Relaxed structures: Sc6TeO12

In Sc6TeO12, one Sc atom in 12 was replaced by Ti, Ga or Pb. All runs used one cell of 38 atoms, in which the atoms and the lattice relaxed.

Sc6TeO12 (R-3), relaxed in r2SCAN+rVV10:
{"group": "R-3", "cell": {"a": 9.228, "c": 8.714}, "sites": [["O", "18f", 0.0255, 0.2183, 0.3958], ["O", "18f", 0.0301, 0.189, 0.8821], ["Sc", "18f", 0.0346, 0.2495, 0.64], ["Te", "3a", 0, 0, 0]]}

Ti substituting for Sc in Sc6TeO12 (R-3), 1 in 12, spin-polarized, relaxed in r2SCAN:
38
Lattice="4.6467 2.6567 -5.7614 -4.6961 2.6435 -5.8062 0.0362 5.3353 5.7997" pbc="T T T"
Te -0.051 5.312 -11.516
O 0.728 7.03 -8.109
O -0.873 3.598 -6.369
O 1.906 5.486 -6.292
O -1.087 6.85 -6.333
Sc 1.208 3.591 -6.036
Sc -2.204 5.076 -6.013
Sc 0.89 7.279 -5.95
O -3.07 2.827 -4.746
O -0.671 9.153 -4.721
O 3.73 3.964 -4.605
O 0.847 3.977 -4.021
O -1.681 5.099 -3.927
O 0.61 6.862 -3.903
Sc 0.754 2.042 -3.118
Sc -3.283 6.321 -3.106
Sc 2.51 7.622 -3.067
Te -0.039 5.289 -2.89
Sc -2.506 2.856 -2.664
Sc -0.875 8.659 -2.662
Ti 3.496 4.414 -2.516
O 2.738 2.648 -2.372
O 1.12 9.06 -2.339
O 1.974 5.513 -1.958
O -0.645 3.63 -1.895
O -1.228 6.678 -1.91
O 0.634 1.515 -0.971
O -3.709 6.685 -0.997
O 3.055 7.838 -0.931
Sc -0.798 3.281 0.226
Sc 2.195 5.658 0.212
Sc -1.352 7.023 0.206
O 0.729 7.022 0.446
O 1.162 3.858 0.522
O -1.867 5.07 0.541
O -0.684 3.535 2.387
O 1.901 5.625 2.374
O -1.122 6.802 2.356

Ga substituting for Sc in Sc6TeO12 (R-3), 1 in 12, relaxed in r2SCAN:
38
Lattice="4.6281 2.592 -5.7742 -4.6862 2.638 -5.7993 -0.0107 5.325 5.8303" pbc="T T T"
O 0.776 6.931 -8.125
O -0.869 3.556 -6.362
O -1.175 6.865 -6.384
O 1.895 5.429 -6.304
Sc 1.223 3.548 -6.022
Sc -2.206 5.059 -6.023
Sc 0.815 7.218 -5.984
Te -4.669 2.639 -5.778
O -3.052 2.827 -4.756
O 3.679 3.873 -4.688
O -0.674 9.067 -4.707
O 0.833 3.991 -3.975
O -1.676 5.08 -3.916
O 0.531 6.779 -3.923
O 3.804 6.033 -3.314
Sc 0.808 2 -3.13
Sc -3.331 6.252 -3.098
Sc 2.421 7.543 -3.032
Te -0.054 5.282 -2.883
Sc -2.482 2.871 -2.662
Ga 3.558 4.256 -2.627
Sc -0.909 8.627 -2.635
O 2.75 2.57 -2.392
O 1.076 8.993 -2.301
O 1.524 5.582 -1.867
O -1.116 6.551 -1.87
O -0.635 3.773 -1.85
O 0.631 1.505 -1.011
O -3.679 6.679 -0.985
O 3 7.689 -0.925
Sc 2.141 5.613 0.215
Sc -0.853 3.295 0.273
Sc -1.37 6.992 0.273
O 1.109 3.794 0.587
O -1.924 5.062 0.609
O 0.707 7.015 0.56
O 1.887 5.55 2.403
O -1.149 6.798 2.415
